Relaxed point defects in GaNi7 (Fm-3m)

Each is one defect in a periodic cell, named by the atoms that it adds and removes. Nearby atoms may have rearranged, and its site needn't be the most stable one. Unless it was free, the lattice is the bulk crystal's, which may come from another functional.

One interstitial H atom (Ga8HNi56, net moment 29.6 μB), relaxed in r2SCAN with the lattice free:
65
Lattice="7.0206 0 -7.0206 -7.0206 -7.0206 0 0 7.0206 -7.0206" pbc="T T T"
Ni 3.53 3.506 -10.563
Ni 0.004 0.011 -10.548
Ni 1.76 1.764 -10.55
Ni 5.272 5.276 -10.55
Ni -3.476 -1.744 -8.793
Ni 0.005 -1.744 -8.793
Ni -1.749 0.013 -8.792
Ni 1.759 0.01 -8.793
Ni 0.002 1.764 -8.792
Ni 3.517 1.764 -8.793
Ni 1.759 3.491 -8.793
Ni 5.272 3.519 -8.793
H 1.759 5.276 -8.793
Ga -3.503 -3.503 -7.034
Ni 0.004 -3.5 -7.037
Ni -5.261 -1.744 -7.007
Ni -1.749 -1.744 -7.035
Ni 1.759 -1.744 -7.038
Ni -3.491 0.026 -7.022
Ga 0.006 0.009 -7.039
Ni 3.515 0.011 -7.037
Ni -1.751 1.766 -7.038
Ni 1.759 1.764 -7.035
Ni 5.27 1.766 -7.036
Ni -0.011 3.506 -7.022
Ni 0.003 -5.255 -5.282
Ni -1.751 -3.501 -5.282
Ni 1.76 -3.502 -5.284
Ni -3.504 -1.744 -5.28
Ni 0.002 -1.744 -5.284
Ni 3.517 -1.745 -5.284
Ni -5.261 0.013 -5.28
Ni -1.751 0.01 -5.282
Ni 1.759 0.013 -5.284
Ni 5.27 0.012 -5.282
Ni -3.506 1.766 -5.282
Ni 0.005 1.766 -5.282
Ni 3.516 1.766 -5.282
Ni -1.751 3.521 -5.282
Ni 1.759 3.519 -5.28
Ni 0.002 5.276 -5.28
Ni 1.759 -1.744 -3.557
Ga -3.503 -7.007 -3.53
Ni -1.751 -5.255 -3.528
Ga -7.015 -3.498 -3.525
Ni -3.506 -3.5 -3.527
Ga 0.001 -3.503 -3.53
Ni -5.261 -1.744 -3.527
Ni -1.753 -1.744 -3.529
Ga -3.508 0.009 -3.525
Ni -0.011 0.026 -3.542
Ni -1.751 1.766 -3.527
Ni 1.759 1.768 -3.529
Ni -5.261 -6.98 -1.772
Ni -3.504 -5.253 -1.771
Ni -5.261 -3.499 -1.772
Ni -1.753 -3.502 -1.771
Ni -3.506 -1.744 -1.772
Ni -0.026 -1.744 -1.772
Ni -1.753 0.013 -1.772
Ni 0.002 1.768 -1.772
Ga -7.02 -7.007 -0.013
Ni -5.261 -5.253 -0.015
Ga -3.508 -3.498 -0.018
Ni -1.753 -1.745 -0.015
